Relaxed structures: PdSe2

In PdSe2, one Pd atom in 8 was replaced by Mg, Ti or V. All runs used one cell of 24 atoms, in which the atoms and the lattice relaxed.

PdSe2 (Pa-3), relaxed in HSE12:
{"group": "Pa-3", "cell": {"a": 6.202}, "sites": [["Pd", "4a", 0, 0, 0], ["Se", "8c", 0.1094, 0.6094, 0.8906]]}

Mg substituting for Pd in PdSe2 (Pa-3), 1 in 8, relaxed in r2SCAN:
{"group": "R-3", "cell": {"a": 8.89, "c": 21.626}, "sites": [["Mg", "3a", 0, 0, 0], ["Pd", "3b", 0, 0, 0.5], ["Pd", "9d", 0, 0.5, 0.5], ["Pd", "9e", 0, 0.5, 0], ["Se", "6c", 0, 0, 0.1947], ["Se", "6c", 0, 0, 0.3045], ["Se", "18f", 0.0196, 0.2591, 0.5653], ["Se", "18f", 0.02, 0.2697, 0.0673]]}

Mg substituting for Pd in PdSe2 (Pa-3), 1 in 8, relaxed in PBEsol:
{"group": "R-3", "cell": {"a": 8.774, "c": 21.358}, "sites": [["Mg", "3a", 0, 0, 0], ["Pd", "3b", 0, 0, 0.5], ["Pd", "9d", 0, 0.5, 0.5], ["Pd", "9e", 0, 0.5, 0], ["Se", "6c", 0, 0, 0.1924], ["Se", "6c", 0, 0, 0.3065], ["Se", "18f", 0.0155, 0.2568, 0.5648], ["Se", "18f", 0.0155, 0.2684, 0.067]]}

Mg substituting for Pd in PdSe2 (Pa-3), 1 in 8, relaxed in HSE06:
{"group": "R-3", "cell": {"a": 8.868, "c": 21.479}, "sites": [["Mg", "3a", 0, 0, 0], ["Pd", "3b", 0, 0, 0.5], ["Pd", "9d", 0, 0.5, 0.5], ["Pd", "9e", 0, 0.5, 0], ["Se", "6c", 0, 0, 0.1948], ["Se", "6c", 0, 0, 0.3037], ["Se", "18f", 0.0195, 0.2582, 0.5657], ["Se", "18f", 0.021, 0.2711, 0.0679]]}

Mg substituting for Pd in PdSe2 (Pa-3), 1 in 8, relaxed in HSE12:
{"group": "R-3", "cell": {"a": 8.875, "c": 21.381}, "sites": [["Mg", "3a", 0, 0, 0], ["Pd", "3b", 0, 0, 0.5], ["Pd", "9d", 0, 0.5, 0.5], ["Pd", "9e", 0, 0.5, 0], ["Se", "6c", 0, 0, 0.1947], ["Se", "6c", 0, 0, 0.3032], ["Se", "18f", 0.0191, 0.2571, 0.5664], ["Se", "18f", 0.0216, 0.271, 0.0684]]}

Ti substituting for Pd in PdSe2 (Pa-3), 1 in 8, relaxed in r2SCAN:
{"group": "R-3", "cell": {"a": 8.854, "c": 21.389}, "sites": [["Pd", "3b", 0, 0, 0.5], ["Pd", "9d", 0, 0.5, 0.5], ["Pd", "9e", 0, 0.5, 0], ["Se", "6c", 0, 0, 0.1946], ["Se", "6c", 0, 0, 0.3055], ["Se", "18f", 0.0137, 0.258, 0.5638], ["Se", "18f", 0.0223, 0.2568, 0.0631], ["Ti", "3a", 0, 0, 0]]}

Ti substituting for Pd in PdSe2 (Pa-3), 1 in 8, relaxed in PBEsol:
{"group": "R-3", "cell": {"a": 8.753, "c": 20.937}, "sites": [["Pd", "3b", 0, 0, 0.5], ["Pd", "9d", 0, 0.5, 0.5], ["Pd", "9e", 0, 0.5, 0], ["Se", "6c", 0, 0, 0.1908], ["Se", "6c", 0, 0, 0.3076], ["Se", "18f", 0.0075, 0.2539, 0.5626], ["Se", "18f", 0.0148, 0.2535, 0.0623], ["Ti", "3a", 0, 0, 0]]}

Ti substituting for Pd in PdSe2 (Pa-3), 1 in 8, relaxed in HSE06:
{"group": "R-3", "cell": {"a": 8.82, "c": 21.313}, "sites": [["Pd", "3b", 0, 0, 0.5], ["Pd", "9d", 0, 0.5, 0.5], ["Pd", "9e", 0, 0.5, 0], ["Se", "6c", 0, 0, 0.1952], ["Se", "6c", 0, 0, 0.3053], ["Se", "18f", 0.013, 0.2594, 0.5641], ["Se", "18f", 0.0273, 0.2579, 0.063], ["Ti", "3a", 0, 0, 0]]}

Ti substituting for Pd in PdSe2 (Pa-3), 1 in 8, relaxed in HSE12:
{"group": "R-3", "cell": {"a": 8.814, "c": 21.329}, "sites": [["Pd", "3b", 0, 0, 0.5], ["Pd", "9d", 0, 0.5, 0.5], ["Pd", "9e", 0, 0.5, 0], ["Se", "6c", 0, 0, 0.1958], ["Se", "6c", 0, 0, 0.3054], ["Se", "18f", 0.0116, 0.2604, 0.5641], ["Se", "18f", 0.0313, 0.2586, 0.0628], ["Ti", "3a", 0, 0, 0]]}

V substituting for Pd in PdSe2 (Pa-3), 1 in 8, relaxed in r2SCAN:
{"group": "R-3", "cell": {"a": 8.804, "c": 21.279}, "sites": [["Pd", "3b", 0, 0, 0.5], ["Pd", "9d", 0, 0.5, 0.5], ["Pd", "9e", 0, 0.5, 0], ["Se", "6c", 0, 0, 0.1943], ["Se", "6c", 0, 0, 0.3059], ["Se", "18f", 0.0099, 0.2566, 0.5635], ["Se", "18f", 0.0217, 0.2484, 0.0612], ["V", "3a", 0, 0, 0]]}

V substituting for Pd in PdSe2 (Pa-3), 1 in 8, relaxed in PBEsol:
{"group": "R-3", "cell": {"a": 8.694, "c": 20.917}, "sites": [["Pd", "3b", 0, 0, 0.5], ["Pd", "9d", 0, 0.5, 0.5], ["Pd", "9e", 0, 0.5, 0], ["Se", "6c", 0, 0, 0.1912], ["Se", "6c", 0, 0, 0.3075], ["Se", "18f", 0.0041, 0.2529, 0.5625], ["Se", "18f", 0.0146, 0.2456, 0.0608], ["V", "3a", 0, 0, 0]]}

V substituting for Pd in PdSe2 (Pa-3), 1 in 8, relaxed in HSE06:
{"group": "R-3", "cell": {"a": 8.777, "c": 21.138}, "sites": [["Pd", "3b", 0, 0, 0.5], ["Pd", "9d", 0, 0.5, 0.5], ["Pd", "9e", 0, 0.5, 0], ["Se", "6c", 0, 0, 0.1945], ["Se", "6c", 0, 0, 0.3057], ["Se", "18f", 0.0094, 0.2582, 0.564], ["Se", "18f", 0.0271, 0.249, 0.0612], ["V", "3a", 0, 0, 0]]}

V substituting for Pd in PdSe2 (Pa-3), 1 in 8, relaxed in HSE12:
{"group": "R-3", "cell": {"a": 8.781, "c": 21.113}, "sites": [["Pd", "3b", 0, 0, 0.5], ["Pd", "9d", 0, 0.5, 0.5], ["Pd", "9e", 0, 0.5, 0], ["Se", "6c", 0, 0, 0.195], ["Se", "6c", 0, 0, 0.3059], ["Se", "18f", 0.0085, 0.2591, 0.5643], ["Se", "18f", 0.0302, 0.2501, 0.0613], ["V", "3a", 0, 0, 0]]}
